Relaxed structures from a DFT study of interstitial H at the (211) twin boundary in θ-CuAl2

They can include metastable forms and reference structures, such as a clean host or a free molecule. Learned potentials proposed many of the starting structures, and made any amorphous part.

A slab (Al96Cu48H), relaxed in r2SCAN with the first 24 atoms held:
145
Lattice="6.8402 -4.8015 0 1.689 9.603 0 0 0 39.64" pbc="T T F"
Cu 1.571 2.317 17.955
Cu 2.416 7.118 17.955
Al 5.417 0.649 18.338
Al 6.262 5.45 18.338
Al 0.703 0.057 18.611
Al 1.547 4.858 18.611
Al 2.96 -1.743 18.666
Al 3.805 3.059 18.666
Al 6.166 -2.003 18.966
Al 7.01 2.799 18.966
Cu 3.075 0.682 19.226
Cu 3.92 5.484 19.226
Cu 1.445 2.041 20.403
Cu 2.289 6.843 20.403
Al 4.431 -0.789 20.708
Al 5.276 4.013 20.708
Al 5.963 -3.666 20.989
Al 6.808 1.135 20.989
Al 1.511 -0.405 21.178
Al 2.356 4.396 21.178
Al 3.778 1.839 21.382
Al 4.623 6.64 21.382
Cu 6.763 -1.296 21.505
Cu 7.607 3.505 21.505
Cu 6.271 -1.974 6.478
Cu 7.116 2.827 6.479
Al 3.359 1.127 6.885
Al 4.204 5.929 6.886
Al 6.203 0.475 6.983
Al 7.047 5.277 6.982
Al 1.705 3.534 7.054
Al 2.551 8.336 7.053
Al 4.051 -1.524 7.246
Al 4.896 3.276 7.247
Cu 0.911 1.219 7.472
Cu 1.756 6.021 7.473
Cu 2.389 -0.258 8.721
Cu 3.233 4.543 8.721
Al 6.266 -2.082 8.968
Al 7.111 2.72 8.969
Al 4.764 0.568 9.301
Al 5.609 5.37 9.301
Al 2.395 2.202 9.425
Al 3.24 7.004 9.425
Al 0.068 0.075 9.655
Al 0.913 4.876 9.655
Cu 3.915 -1.747 9.848
Cu 4.76 3.055 9.848
Cu 5.395 -3.218 11.071
Cu 6.24 1.583 11.072
Al 2.408 -0.237 11.269
Al 3.253 4.564 11.269
Al 0.891 2.426 11.592
Al 1.736 7.227 11.592
Al 5.387 -0.747 11.687
Al 6.231 4.055 11.687
Al 3.903 1.905 11.993
Al 4.747 6.706 11.992
Cu 0.053 0.095 12.218
Cu 0.897 4.897 12.218
Cu 2.397 3.427 13.383
Cu 3.241 8.228 13.383
Al 5.398 -3.161 13.615
Al 6.242 1.64 13.616
Al 3.895 -0.515 13.931
Al 4.739 4.287 13.93
Al 1.565 1.103 13.999
Al 2.409 5.905 14
Al 6.888 -1.028 14.345
Al 7.732 3.775 14.345
Cu 3.902 1.956 14.552
Cu 4.748 6.758 14.552
Cu 5.386 0.509 15.749
Cu 6.231 5.31 15.748
Al 2.401 3.474 15.913
Al 3.245 8.275 15.913
Al 6.878 -3.412 16.192
Al 7.722 1.389 16.193
Al 4.512 -1.815 16.407
Al 5.357 2.986 16.405
Al 3.058 0.781 16.673
Al 3.904 5.583 16.673
Cu 6.893 -0.931 16.895
Cu 7.738 3.871 16.896
Cu 5.308 0.252 22.738
Cu 6.152 5.056 22.74
Al 1.438 2.01 22.945
Al 2.28 6.812 22.945
Al 5.289 -2.233 23.385
Al 2.983 -0.618 23.352
Al 6.134 2.568 23.38
Al 3.827 4.183 23.351
Al 7.618 -0.133 23.689
Al 8.46 4.671 23.689
Cu 3.785 1.708 23.919
Cu 4.628 6.51 23.924
Cu 2.279 3.167 25.083
Cu 3.118 7.973 25.076
Al 5.276 0.169 25.289
Al 6.123 4.969 25.297
Al 6.777 -2.484 25.613
Al 7.623 2.32 25.609
Al 2.287 0.702 25.736
Al 3.125 5.505 25.735
Al 3.778 -1.954 26.032
Al 4.626 2.847 26.032
Cu 7.616 -0.16 26.231
Cu 8.47 4.65 26.238
Cu 5.276 -3.495 27.42
Cu 6.117 1.312 27.402
Al 2.28 3.112 27.636
Al 3.128 7.934 27.643
Al 4.62 5.26 27.949
Al 6.11 -1.158 28.035
Al 3.763 0.468 27.975
Al 6.953 3.638 28.024
Al 1.63 5.781 28.338
Al 0.778 0.968 28.383
Cu 3.771 -2.003 28.572
Cu 4.623 2.785 28.599
Cu 2.297 -0.529 29.827
Cu 3.124 4.265 29.758
Al 5.263 -3.548 29.98
Al 6.133 1.262 29.955
Al 0.773 3.401 30.203
Al 1.614 8.22 30.185
Al 3.988 6.568 30.321
Al 3.192 1.791 30.428
Al 4.646 -0.884 30.666
Al 5.443 3.912 30.733
Cu 0.765 0.954 30.934
Cu 1.604 5.753 30.877
Cu 6.093 -2.397 32.15
Cu 6.982 2.424 32.097
Al 2.43 -0.257 32.44
Al 3.232 4.525 32.356
Al 6.871 -0.046 32.546
Al 7.695 4.729 32.563
Al 5.394 6.423 32.658
Al 2.585 7.179 32.702
Al 1.687 2.385 32.767
Al 4.602 1.643 32.863
Cu 4.629 -0.818 33.171
Cu 5.434 3.96 33.258
H 4.762 2.78 34.2

A slab (Al96Cu48H), relaxed in r2SCAN with the first 24 atoms held:
145
Lattice="6.8402 -4.8015 0 1.689 9.603 0 0 0 39.64" pbc="T T F"
Cu 1.571 2.317 17.955
Cu 2.416 7.118 17.955
Al 5.417 0.649 18.338
Al 6.262 5.45 18.338
Al 0.703 0.057 18.611
Al 1.547 4.858 18.611
Al 2.96 -1.743 18.666
Al 3.805 3.059 18.666
Al 6.166 -2.003 18.966
Al 7.01 2.799 18.966
Cu 3.075 0.682 19.226
Cu 3.92 5.484 19.226
Cu 1.445 2.041 20.403
Cu 2.289 6.843 20.403
Al 4.431 -0.789 20.708
Al 5.276 4.013 20.708
Al 5.963 -3.666 20.989
Al 6.808 1.135 20.989
Al 1.511 -0.405 21.178
Al 2.356 4.396 21.178
Al 3.778 1.839 21.382
Al 4.623 6.64 21.382
Cu 6.763 -1.296 21.505
Cu 7.607 3.505 21.505
H 4.513 4.607 5.789
Cu 6.285 -2.001 6.487
Cu 7.151 2.805 6.506
Al 4.107 5.926 6.784
Al 3.434 1.143 6.935
Al 6.213 0.451 7
Al 7.196 5.239 7.018
Al 4.908 3.351 7.123
Al 1.698 3.536 7.083
Al 2.602 8.303 7.063
Al 4.038 -1.623 7.251
Cu 0.981 1.215 7.488
Cu 1.75 6.001 7.514
Cu 2.425 -0.283 8.725
Cu 3.259 4.532 8.712
Al 6.275 -2.095 8.967
Al 7.141 2.699 8.991
Al 5.602 5.366 9.224
Al 4.792 0.543 9.322
Al 3.253 6.984 9.444
Al 2.415 2.184 9.451
Al 0.087 0.062 9.648
Al 0.931 4.857 9.676
Cu 3.927 -1.773 9.849
Cu 4.78 3.037 9.829
Cu 5.394 -3.241 11.062
Cu 6.247 1.573 11.084
Al 2.422 -0.25 11.273
Al 3.264 4.556 11.251
Al 0.89 2.417 11.599
Al 1.734 7.223 11.601
Al 5.393 -0.767 11.692
Al 6.222 4.051 11.674
Al 3.911 1.905 11.988
Al 4.747 6.695 11.994
Cu 0.051 0.092 12.21
Cu 0.904 4.885 12.223
Cu 2.406 3.421 13.381
Cu 3.235 8.226 13.381
Al 5.401 -3.164 13.614
Al 6.251 1.642 13.619
Al 3.893 -0.52 13.926
Al 4.746 4.283 13.94
Al 1.561 1.101 14.001
Al 2.412 5.896 14.005
Al 6.894 -1.031 14.347
Al 7.73 3.776 14.344
Cu 3.904 1.951 14.545
Cu 4.747 6.755 14.546
Cu 5.385 0.508 15.743
Cu 6.231 5.313 15.754
Al 2.401 3.47 15.913
Al 3.244 8.275 15.909
Al 6.877 -3.41 16.193
Al 7.722 1.389 16.192
Al 4.512 -1.816 16.403
Al 5.359 2.986 16.407
Al 3.058 0.779 16.673
Al 3.903 5.581 16.672
Cu 6.892 -0.928 16.895
Cu 7.739 3.871 16.895
Cu 5.306 0.255 22.738
Cu 6.151 5.056 22.737
Al 1.437 2.012 22.947
Al 2.281 6.814 22.947
Al 5.287 -2.231 23.385
Al 2.982 -0.615 23.352
Al 6.133 2.57 23.385
Al 3.827 4.186 23.352
Al 7.615 -0.128 23.688
Al 8.459 4.671 23.688
Cu 3.784 1.712 23.921
Cu 4.628 6.513 23.922
Cu 2.274 3.175 25.079
Cu 3.119 7.977 25.08
Al 5.28 0.173 25.29
Al 6.125 4.974 25.29
Al 6.777 -2.479 25.613
Al 7.621 2.323 25.614
Al 2.28 0.71 25.733
Al 3.124 5.511 25.733
Al 3.783 -1.952 26.026
Al 4.628 2.85 26.025
Cu 7.62 -0.153 26.241
Cu 8.464 4.649 26.241
Cu 5.28 -3.488 27.416
Cu 6.124 1.313 27.416
Al 2.282 3.129 27.644
Al 3.127 7.93 27.643
Al 6.115 -1.157 28.041
Al 3.774 0.473 27.961
Al 6.959 3.644 28.041
Al 4.618 5.274 27.96
Al 0.789 0.984 28.366
Al 1.634 5.785 28.366
Cu 3.778 -1.999 28.565
Cu 4.622 2.803 28.564
Cu 2.296 -0.524 29.792
Cu 3.14 4.278 29.791
Al 5.291 -3.507 29.981
Al 6.136 1.294 29.981
Al 0.776 3.426 30.212
Al 1.621 8.228 30.211
Al 3.147 1.791 30.336
Al 3.991 6.593 30.335
Al 4.646 -0.863 30.667
Al 5.492 3.938 30.666
Cu 0.771 0.965 30.917
Cu 1.615 5.767 30.916
Cu 6.135 -2.359 32.165
Cu 6.979 2.442 32.165
Al 2.433 -0.301 32.394
Al 3.276 4.5 32.391
Al 6.933 -0.044 32.589
Al 7.777 4.757 32.588
Al 4.587 1.698 32.651
Al 5.431 6.501 32.65
Al 1.74 2.349 32.754
Al 2.585 7.152 32.752
Cu 4.655 -0.749 33.157
Cu 5.499 4.053 33.155

A slab (Al96Cu48H), relaxed in r2SCAN with the first 24 atoms held:
145
Lattice="6.8402 -4.8015 0 1.689 9.603 0 0 0 39.64" pbc="T T F"
Cu 1.571 2.317 17.955
Cu 2.416 7.118 17.955
Al 5.417 0.649 18.338
Al 6.262 5.45 18.338
Al 0.703 0.057 18.611
Al 1.547 4.858 18.611
Al 2.96 -1.743 18.666
Al 3.805 3.059 18.666
Al 6.166 -2.003 18.966
Al 7.01 2.799 18.966
Cu 3.075 0.682 19.226
Cu 3.92 5.484 19.226
Cu 1.445 2.041 20.403
Cu 2.289 6.843 20.403
Al 4.431 -0.789 20.708
Al 5.276 4.013 20.708
Al 5.963 -3.666 20.989
Al 6.808 1.135 20.989
Al 1.511 -0.405 21.178
Al 2.356 4.396 21.178
Al 3.778 1.839 21.382
Al 4.623 6.64 21.382
Cu 6.763 -1.296 21.505
Cu 7.607 3.505 21.505
H 4.034 5.269 4.99
Cu 6.2 -1.989 6.498
Cu 7.134 2.825 6.489
Al 4.022 5.794 6.501
Al 3.354 1.016 6.867
Al 6.176 0.455 7.005
Al 1.646 3.533 7.05
Al 7.081 5.237 6.993
Al 2.623 8.293 7.016
Al 3.915 -1.763 7.289
Al 4.912 3.155 7.31
Cu 0.919 1.205 7.459
Cu 1.716 6.016 7.515
Cu 3.27 4.533 8.61
Cu 2.383 -0.281 8.746
Al 6.237 -2.108 8.966
Al 7.12 2.707 8.999
Al 4.744 0.561 9.314
Al 5.588 5.372 9.264
Al 2.4 2.195 9.399
Al 3.246 6.97 9.4
Al 0.063 0.068 9.649
Al 0.913 4.86 9.644
Cu 3.903 -1.776 9.863
Cu 4.757 3.056 9.863
Cu 5.397 -3.231 11.085
Cu 6.234 1.573 11.083
Al 3.247 4.564 11.225
Al 2.405 -0.25 11.279
Al 0.902 2.412 11.577
Al 1.741 7.221 11.581
Al 5.384 -0.762 11.685
Al 6.224 4.056 11.688
Al 3.895 1.905 11.983
Al 4.736 6.681 11.994
Cu 0.051 0.092 12.223
Cu 0.903 4.883 12.198
Cu 2.399 3.422 13.377
Cu 3.233 8.22 13.384
Al 5.395 -3.164 13.621
Al 6.247 1.64 13.61
Al 3.89 -0.521 13.928
Al 4.742 4.284 13.941
Al 1.565 1.099 13.999
Al 2.407 5.896 13.996
Al 6.893 -1.029 14.342
Al 7.726 3.772 14.347
Cu 3.902 1.952 14.545
Cu 4.743 6.754 14.552
Cu 5.387 0.509 15.741
Cu 6.23 5.312 15.756
Al 2.399 3.47 15.908
Al 3.241 8.275 15.91
Al 6.876 -3.411 16.193
Al 7.722 1.39 16.189
Al 4.512 -1.814 16.404
Al 5.357 2.986 16.402
Al 3.06 0.779 16.672
Al 3.9 5.579 16.672
Cu 6.891 -0.929 16.895
Cu 7.738 3.871 16.899
Cu 5.307 0.254 22.739
Cu 6.151 5.056 22.738
Al 1.436 2.012 22.947
Al 2.281 6.813 22.947
Al 5.288 -2.232 23.384
Al 2.983 -0.615 23.352
Al 6.133 2.569 23.385
Al 3.827 4.186 23.353
Al 7.616 -0.129 23.69
Al 8.459 4.671 23.69
Cu 3.784 1.711 23.922
Cu 4.628 6.512 23.922
Cu 2.275 3.174 25.081
Cu 3.12 7.976 25.08
Al 5.281 0.172 25.29
Al 6.126 4.974 25.291
Al 6.777 -2.481 25.613
Al 7.622 2.321 25.614
Al 2.281 0.708 25.735
Al 3.125 5.51 25.734
Al 3.785 -1.953 26.026
Al 4.629 2.849 26.026
Cu 7.62 -0.155 26.242
Cu 8.465 4.647 26.243
Cu 5.281 -3.49 27.417
Cu 6.125 1.311 27.417
Al 2.283 3.126 27.645
Al 3.128 7.928 27.645
Al 6.116 -1.159 28.042
Al 3.776 0.47 27.963
Al 6.961 3.642 28.042
Al 4.619 5.272 27.961
Al 0.791 0.981 28.368
Al 1.635 5.783 28.367
Cu 3.779 -2.001 28.565
Cu 4.623 2.801 28.565
Cu 2.297 -0.527 29.794
Cu 3.142 4.275 29.793
Al 5.293 -3.51 29.982
Al 6.138 1.292 29.982
Al 0.778 3.424 30.213
Al 1.622 8.225 30.213
Al 3.148 1.789 30.337
Al 3.993 6.59 30.336
Al 4.648 -0.865 30.668
Al 5.493 3.936 30.667
Cu 0.772 0.962 30.917
Cu 1.617 5.764 30.918
Cu 6.136 -2.362 32.166
Cu 6.981 2.439 32.166
Al 2.434 -0.303 32.395
Al 3.279 4.497 32.393
Al 6.934 -0.047 32.589
Al 7.779 4.754 32.591
Al 4.589 1.696 32.652
Al 5.433 6.497 32.652
Al 1.741 2.346 32.755
Al 2.587 7.149 32.754
Cu 4.657 -0.752 33.157
Cu 5.501 4.049 33.157

A slab (Al96Cu48H), relaxed in r2SCAN with the first 24 atoms held:
145
Lattice="6.8402 -4.8015 0 1.689 9.603 0 0 0 39.64" pbc="T T F"
Cu 1.571 2.317 17.955
Cu 2.416 7.118 17.955
Al 5.417 0.649 18.338
Al 6.262 5.45 18.338
Al 0.703 0.057 18.611
Al 1.547 4.858 18.611
Al 2.96 -1.743 18.666
Al 3.805 3.059 18.666
Al 6.166 -2.003 18.966
Al 7.01 2.799 18.966
Cu 3.075 0.682 19.226
Cu 3.92 5.484 19.226
Cu 1.445 2.041 20.403
Cu 2.289 6.843 20.403
Al 4.431 -0.789 20.708
Al 5.276 4.013 20.708
Al 5.963 -3.666 20.989
Al 6.808 1.135 20.989
Al 1.511 -0.405 21.178
Al 2.356 4.396 21.178
Al 3.778 1.839 21.382
Al 4.623 6.64 21.382
Cu 6.763 -1.296 21.505
Cu 7.607 3.505 21.505
H 1.747 -1.054 5.135
Cu 6.316 -1.958 6.497
Cu 7.184 2.844 6.542
Al 2.775 8.358 6.588
Al 3.35 1.096 6.885
Al 4.292 5.856 6.901
Al 6.265 0.483 7.024
Al 7.111 5.259 7.006
Al 1.75 3.541 7.066
Al 4.099 -1.553 7.274
Al 4.921 3.206 7.273
Cu 0.918 1.228 7.52
Cu 1.847 6.064 7.464
Cu 2.377 -0.309 8.659
Cu 3.267 4.531 8.74
Al 6.293 -2.07 8.999
Al 7.123 2.708 8.998
Al 4.767 0.559 9.309
Al 5.633 5.354 9.325
Al 2.411 2.181 9.429
Al 3.249 7.018 9.373
Al 0.947 4.896 9.647
Al 0.074 0.073 9.656
Cu 3.927 -1.751 9.856
Cu 4.765 3.037 9.875
Cu 5.401 -3.219 11.091
Cu 6.247 1.568 11.087
Al 2.408 -0.244 11.238
Al 3.265 4.558 11.279
Al 0.901 2.415 11.592
Al 1.746 7.22 11.588
Al 5.389 -0.751 11.699
Al 6.25 4.041 11.698
Al 3.903 1.887 11.999
Al 4.751 6.706 11.987
Cu 0.064 0.092 12.22
Cu 0.909 4.892 12.214
Cu 2.398 3.422 13.381
Cu 3.25 8.224 13.373
Al 5.405 -3.16 13.62
Al 6.25 1.636 13.62
Al 3.899 -0.514 13.935
Al 4.742 4.287 13.928
Al 1.569 1.098 14.004
Al 2.407 5.905 14.007
Al 6.891 -1.027 14.35
Al 7.742 3.774 14.344
Cu 4.749 6.757 14.545
Cu 3.906 1.959 14.554
Cu 5.389 0.511 15.749
Cu 6.23 5.311 15.745
Al 2.399 3.475 15.911
Al 3.248 8.273 15.912
Al 6.879 -3.41 16.192
Al 7.724 1.39 16.192
Al 4.513 -1.814 16.404
Al 5.357 2.987 16.412
Al 3.058 0.78 16.67
Al 3.903 5.585 16.671
Cu 6.893 -0.93 16.899
Cu 7.74 3.873 16.893
Cu 5.306 0.255 22.737
Cu 6.151 5.055 22.738
Al 1.435 2.011 22.947
Al 2.281 6.813 22.946
Al 5.287 -2.232 23.383
Al 2.981 -0.616 23.352
Al 6.132 2.569 23.383
Al 3.826 4.186 23.352
Al 7.615 -0.129 23.688
Al 8.459 4.672 23.689
Cu 3.783 1.711 23.921
Cu 4.628 6.512 23.921
Cu 2.274 3.174 25.079
Cu 3.118 7.975 25.08
Al 5.281 0.172 25.29
Al 6.124 4.973 25.29
Al 6.776 -2.48 25.613
Al 7.62 2.322 25.613
Al 2.279 0.709 25.734
Al 3.125 5.51 25.735
Al 3.784 -1.953 26.024
Al 4.628 2.849 26.025
Cu 7.62 -0.154 26.241
Cu 8.463 4.647 26.241
Cu 5.279 -3.49 27.416
Cu 6.123 1.311 27.416
Al 2.283 3.127 27.643
Al 3.127 7.928 27.643
Al 6.114 -1.159 28.041
Al 3.774 0.471 27.961
Al 6.958 3.643 28.041
Al 4.619 5.271 27.962
Al 0.789 0.982 28.366
Al 1.633 5.783 28.366
Cu 3.777 -2.001 28.564
Cu 4.622 2.801 28.565
Cu 2.295 -0.527 29.791
Cu 3.14 4.275 29.793
Al 5.291 -3.51 29.98
Al 6.135 1.292 29.981
Al 0.775 3.424 30.211
Al 1.62 8.225 30.211
Al 3.145 1.788 30.334
Al 3.99 6.59 30.334
Al 4.647 -0.865 30.666
Al 5.491 3.937 30.666
Cu 0.77 0.962 30.916
Cu 1.614 5.763 30.915
Cu 6.134 -2.362 32.164
Cu 6.978 2.439 32.165
Al 2.431 -0.306 32.391
Al 3.276 4.498 32.393
Al 6.932 -0.047 32.588
Al 4.586 1.695 32.65
Al 7.775 4.754 32.587
Al 5.431 6.496 32.649
Al 1.74 2.346 32.752
Al 2.583 7.147 32.754
Cu 4.654 -0.753 33.155
Cu 5.498 4.048 33.155

A slab (Al96Cu48H), relaxed in r2SCAN with the first 24 atoms held:
145
Lattice="6.8402 -4.8015 0 1.689 9.603 0 0 0 39.64" pbc="T T F"
Cu 1.571 2.317 17.955
Cu 2.416 7.118 17.955
Al 5.417 0.649 18.338
Al 6.262 5.45 18.338
Al 0.703 0.057 18.611
Al 1.547 4.858 18.611
Al 2.96 -1.743 18.666
Al 3.805 3.059 18.666
Al 6.166 -2.003 18.966
Al 7.01 2.799 18.966
Cu 3.075 0.682 19.226
Cu 3.92 5.484 19.226
Cu 1.445 2.041 20.403
Cu 2.289 6.843 20.403
Al 4.431 -0.789 20.708
Al 5.276 4.013 20.708
Al 5.963 -3.666 20.989
Al 6.808 1.135 20.989
Al 1.511 -0.405 21.178
Al 2.356 4.396 21.178
Al 3.778 1.839 21.382
Al 4.623 6.64 21.382
Cu 6.763 -1.296 21.505
Cu 7.607 3.505 21.505
Cu 6.271 -1.973 6.479
Cu 7.115 2.828 6.479
Al 3.358 1.128 6.886
Al 4.202 5.929 6.885
Al 6.202 0.476 6.984
Al 7.046 5.278 6.982
Al 1.705 3.535 7.054
Al 2.549 8.337 7.055
Al 4.05 -1.525 7.247
Al 4.894 3.278 7.246
Cu 0.91 1.22 7.473
Cu 1.755 6.022 7.473
Cu 2.388 -0.258 8.722
Cu 3.233 4.544 8.722
Al 6.265 -2.081 8.969
Al 7.109 2.72 8.969
Al 4.763 0.569 9.302
Al 5.608 5.371 9.301
Al 2.394 2.203 9.426
Al 3.239 7.004 9.426
Al 0.068 0.075 9.655
Al 0.912 4.877 9.655
Cu 3.915 -1.746 9.848
Cu 4.759 3.056 9.848
Cu 5.395 -3.218 11.072
Cu 6.239 1.584 11.072
Al 2.408 -0.236 11.27
Al 3.252 4.565 11.27
Al 0.89 2.427 11.592
Al 1.735 7.228 11.592
Al 5.385 -0.746 11.687
Al 6.23 4.056 11.686
Al 3.902 1.905 11.993
Al 4.747 6.707 11.993
Cu 0.052 0.096 12.218
Cu 0.896 4.897 12.218
Cu 2.396 3.428 13.383
Cu 3.241 8.229 13.383
Al 5.398 -3.161 13.616
Al 6.242 1.641 13.616
Al 3.894 -0.515 13.931
Al 4.739 4.287 13.931
Al 1.565 1.104 13.999
Al 2.41 5.906 13.999
Al 6.888 -1.027 14.345
Al 7.732 3.774 14.345
Cu 3.903 1.956 14.552
Cu 4.747 6.758 14.552
Cu 5.386 0.509 15.749
Cu 6.232 5.311 15.749
Al 2.401 3.474 15.913
Al 3.245 8.275 15.913
Al 6.878 -3.412 16.193
Al 7.723 1.39 16.192
Al 4.513 -1.815 16.405
Al 5.357 2.987 16.405
Al 3.058 0.782 16.672
Al 3.905 5.583 16.674
Cu 6.893 -0.93 16.895
Cu 7.738 3.871 16.896
Cu 5.305 0.255 22.737
Cu 6.152 5.056 22.739
Al 1.436 2.012 22.945
Al 2.281 6.814 22.947
Al 5.289 -2.232 23.384
Al 2.982 -0.616 23.353
Al 6.132 2.569 23.383
Al 3.826 4.186 23.353
Al 7.614 -0.128 23.688
Al 8.46 4.675 23.689
Cu 3.783 1.712 23.921
Cu 4.629 6.513 23.922
Cu 2.272 3.173 25.08
Cu 3.119 7.978 25.079
Al 5.276 0.173 25.289
Al 6.125 4.979 25.292
Al 6.773 -2.48 25.611
Al 7.623 2.325 25.611
Al 2.28 0.709 25.737
Al 3.122 5.512 25.733
Al 3.78 -1.951 26.031
Al 4.624 2.855 26.025
Cu 7.616 -0.156 26.239
Cu 8.465 4.652 26.243
Cu 5.277 -3.489 27.42
Cu 6.12 1.319 27.405
Al 2.278 3.124 27.644
Al 3.127 7.932 27.644
Al 6.107 -1.153 28.03
Al 3.77 0.473 27.964
Al 6.958 3.643 28.032
Al 4.613 5.274 27.956
Al 1.637 5.788 28.341
Al 0.79 0.98 28.378
Cu 3.77 -2.001 28.577
Cu 4.619 2.81 28.564
Cu 2.297 -0.531 29.813
Cu 3.14 4.283 29.799
Al 5.288 -3.498 29.968
Al 6.136 1.316 29.963
Al 0.778 3.401 30.195
Al 1.619 8.22 30.21
Al 3.156 1.793 30.336
Al 3.986 6.593 30.352
Al 4.679 -0.85 30.642
Al 5.465 3.944 30.677
Cu 0.772 0.932 30.939
Cu 1.589 5.75 30.866
Cu 6.151 -2.354 32.127
Cu 6.979 2.431 32.15
Al 2.504 -0.249 32.377
Al 3.256 4.467 32.409
Al 7.605 4.796 32.464
Al 6.952 -0.054 32.589
Al 5.447 6.469 32.65
Al 4.6 1.67 32.663
Al 1.736 2.335 32.748
Al 2.536 7.028 32.724
Cu 4.68 -0.787 33.144
Cu 5.457 3.989 33.18
H 3.071 8.461 33.451

A slab (Al96Cu48H), relaxed in r2SCAN with the first 24 atoms held:
145
Lattice="6.8402 -4.8015 0 1.689 9.603 0 0 0 39.64" pbc="T T F"
Cu 1.571 2.317 17.955
Cu 2.416 7.118 17.955
Al 5.417 0.649 18.338
Al 6.262 5.45 18.338
Al 0.703 0.057 18.611
Al 1.547 4.858 18.611
Al 2.96 -1.743 18.666
Al 3.805 3.059 18.666
Al 6.166 -2.003 18.966
Al 7.01 2.799 18.966
Cu 3.075 0.682 19.226
Cu 3.92 5.484 19.226
Cu 1.445 2.041 20.403
Cu 2.289 6.843 20.403
Al 4.431 -0.789 20.708
Al 5.276 4.013 20.708
Al 5.963 -3.666 20.989
Al 6.808 1.135 20.989
Al 1.511 -0.405 21.178
Al 2.356 4.396 21.178
Al 3.778 1.839 21.382
Al 4.623 6.64 21.382
Cu 6.763 -1.296 21.505
Cu 7.607 3.505 21.505
H 6.877 4.227 5.491
Cu 7.067 2.912 6.42
Cu 6.276 -1.919 6.468
Al 3.28 1.061 6.819
Al 7.043 5.37 6.849
Al 4.153 5.917 6.897
Al 6.171 0.535 6.967
Al 1.695 3.567 7.066
Al 2.583 8.361 7.063
Al 4.036 -1.533 7.223
Al 4.794 3.16 7.353
Cu 0.88 1.228 7.47
Cu 1.713 6.081 7.46
Cu 3.199 4.578 8.746
Cu 2.391 -0.239 8.753
Al 7.081 2.76 8.949
Al 6.284 -2.056 8.972
Al 5.627 5.349 9.239
Al 4.749 0.603 9.278
Al 2.383 2.221 9.399
Al 3.232 7.025 9.427
Al 0.075 0.071 9.66
Al 0.888 4.917 9.654
Cu 3.923 -1.755 9.818
Cu 4.729 3.081 9.9
Cu 5.393 -3.222 11.05
Cu 6.23 1.6 11.073
Al 2.409 -0.238 11.28
Al 3.231 4.591 11.287
Al 0.89 2.433 11.583
Al 1.723 7.242 11.6
Al 5.381 -0.739 11.658
Al 6.23 4.069 11.692
Al 3.892 1.91 12.001
Al 4.75 6.713 11.986
Cu 0.05 0.105 12.223
Cu 0.881 4.907 12.221
Cu 2.386 3.435 13.386
Cu 3.243 8.231 13.385
Al 5.397 -3.156 13.614
Al 6.239 1.648 13.621
Al 3.898 -0.512 13.919
Al 4.737 4.289 13.94
Al 1.568 1.105 13.994
Al 2.411 5.912 13.994
Al 6.883 -1.021 14.347
Al 7.732 3.78 14.345
Cu 4.751 6.758 14.549
Cu 3.9 1.959 14.552
Cu 5.385 0.512 15.749
Cu 6.233 5.315 15.754
Al 2.398 3.477 15.913
Al 3.249 8.274 15.912
Al 6.88 -3.411 16.19
Al 7.725 1.387 16.19
Al 4.515 -1.813 16.402
Al 5.356 2.989 16.404
Al 3.058 0.782 16.674
Al 3.905 5.582 16.674
Cu 6.893 -0.929 16.897
Cu 7.74 3.87 16.893
Cu 5.307 0.255 22.738
Cu 6.151 5.056 22.738
Al 1.437 2.012 22.947
Al 2.281 6.813 22.946
Al 5.288 -2.232 23.385
Al 2.983 -0.616 23.352
Al 6.133 2.57 23.386
Al 3.827 4.186 23.352
Al 7.615 -0.13 23.689
Al 8.459 4.672 23.689
Cu 3.784 1.711 23.921
Cu 4.628 6.513 23.921
Cu 2.274 3.174 25.08
Cu 3.119 7.976 25.079
Al 5.28 0.171 25.291
Al 6.125 4.974 25.291
Al 6.776 -2.48 25.615
Al 7.622 2.321 25.614
Al 2.28 0.708 25.733
Al 3.124 5.51 25.733
Al 3.784 -1.954 26.026
Al 4.628 2.848 26.026
Cu 7.62 -0.154 26.242
Cu 8.464 4.647 26.242
Cu 5.279 -3.49 27.417
Cu 6.124 1.311 27.417
Al 2.283 3.127 27.644
Al 3.128 7.929 27.644
Al 6.115 -1.159 28.042
Al 3.774 0.471 27.961
Al 6.959 3.643 28.042
Al 4.618 5.273 27.96
Al 0.789 0.982 28.367
Al 1.634 5.784 28.367
Cu 3.778 -2 28.565
Cu 4.622 2.801 28.564
Cu 2.296 -0.526 29.793
Cu 3.141 4.276 29.792
Al 5.292 -3.509 29.981
Al 6.136 1.292 29.982
Al 0.777 3.424 30.212
Al 1.621 8.226 30.212
Al 3.147 1.789 30.336
Al 3.991 6.591 30.335
Al 4.647 -0.866 30.667
Al 5.492 3.936 30.667
Cu 0.771 0.963 30.916
Cu 1.616 5.764 30.917
Cu 6.135 -2.362 32.166
Cu 6.98 2.44 32.166
Al 2.433 -0.304 32.393
Al 3.277 4.496 32.392
Al 6.934 -0.047 32.59
Al 7.778 4.755 32.589
Al 4.587 1.697 32.652
Al 5.432 6.498 32.651
Al 1.74 2.346 32.755
Al 2.586 7.149 32.753
Cu 4.656 -0.751 33.156
Cu 5.5 4.05 33.156
